Relaxed surfaces of AgGa3P2Te2 (P-4m2)

Miller indices refer to the conventional cell with roughly a = 4.2 Å, c = 12.2 Å. A slab's termination, or an adsorbate's site, needn't be the most stable one. Unless it was free, the lattice is the bulk crystal's, which may come from another functional.

A (114) slab (5 Ag, 15 Ga, 10 P and 10 Te atoms), relaxed in r2SCAN+rVV10 with the first 8 atoms held:
40
Lattice="5.6838 0 0 0 16.7036 0 0 0 23.3423" pbc="T T F"
Ga 0 0.593 11.365
Te 1.421 2.761 11.439
P 1.421 15.376 11.52
Ag 0 5.099 11.671
Ga 0 13.451 11.671
P 1.421 11.526 11.823
Te 1.421 7.437 11.903
Ga 0 9.605 11.978
Te 1.365 6.711 6.69
P 1.531 2.541 7.337
Te 1.654 11.504 7.476
P 1.526 15.387 7.589
Ga 0.481 4.596 7.783
Ag 0.548 8.976 7.934
Ga 0.399 0.66 8.069
Ga 0.295 13.555 8.239
Ag 2.376 7.155 9.247
Ga 2.897 2.587 9.273
Te 4.142 4.897 9.365
P 4.227 0.616 9.478
Ga 2.842 15.368 9.572
Te 4.249 9.317 9.789
Ga 2.809 11.48 9.846
P 4.229 13.422 9.776
Ga 2.809 15.422 13.496
Te 4.249 0.882 13.554
P 4.229 13.48 13.567
Ga 2.842 11.534 13.77
P 4.227 9.582 13.864
Te 4.142 5.302 13.977
Ag 2.376 3.043 14.095
Ga 2.897 7.612 14.069
Ga 0.295 13.347 15.103
Ga 0.399 9.539 15.273
Ag 0.548 1.222 15.409
Ga 0.481 5.602 15.56
P 1.526 11.515 15.753
Te 1.654 15.398 15.867
P 1.531 7.657 16.005
Te 1.365 3.488 16.652

A (114) slab (8 Ag, 24 Ga, 16 P and 16 Te atoms), relaxed in r2SCAN+rVV10 with the first 22 atoms held:
64
Lattice="5.6838 0 0 0 16.7036 0 0 0 29.5891" pbc="T T F"
P 1.421 11.526 11.823
Te 1.421 7.437 11.903
Ga 0 9.605 11.978
Ga 2.842 15.363 13.447
Te 4.263 0.827 13.521
P 4.263 13.442 13.602
Ag 2.842 3.165 13.753
Ga 2.842 11.517 13.753
P 4.263 9.592 13.905
Te 4.263 5.503 13.985
Ga 2.842 7.671 14.06
Ga 0 13.429 15.529
Te 1.421 15.597 15.604
P 1.421 11.508 15.684
Ag 0 1.231 15.836
Ga 0 9.583 15.836
P 1.421 7.658 15.987
Te 1.421 3.569 16.068
Ga 0 5.737 16.142
Ga 2.842 11.495 17.611
Te 4.263 13.663 17.686
P 4.263 9.574 17.766
Te 1.343 6.745 6.683
P 1.532 2.552 7.356
Te 1.663 11.54 7.494
P 1.532 15.422 7.609
Ga 0.491 4.616 7.777
Ag 0.553 9.018 7.938
Ga 0.387 0.683 8.098
Ga 0.303 13.591 8.262
Ag 2.396 7.214 9.221
Ga 2.874 2.593 9.313
Te 4.099 4.917 9.296
P 4.242 0.644 9.539
Ga 2.851 15.391 9.595
Te 4.25 9.341 9.789
P 4.248 13.452 9.807
Ga 2.83 11.515 9.857
Ga 0.047 0.621 11.428
Te 1.394 2.844 11.47
P 1.441 15.382 11.543
Ag 5.572 5.152 11.579
Ga 0.021 13.461 11.717
Ga 2.863 7.639 17.872
P 4.283 5.718 18.046
Ag 2.73 15.947 18.01
Te 4.235 1.553 18.119
Ga 2.889 3.775 18.161
Ga 5.672 9.585 19.732
P 1.406 7.648 19.782
Te 1.408 11.759 19.8
P 1.4 3.753 20.05
Ga 0.009 5.709 19.994
Ga 0.032 1.804 20.276
Te 1.258 16.183 20.293
Ag 5.238 13.886 20.368
Ga 3.145 7.509 21.328
Ga 3.229 3.713 21.491
Ag 3.394 12.082 21.652
Ga 3.333 16.484 21.812
P 4.374 5.678 21.981
Te 4.505 9.56 22.096
P 4.374 1.844 22.233
Te 4.185 14.355 22.906
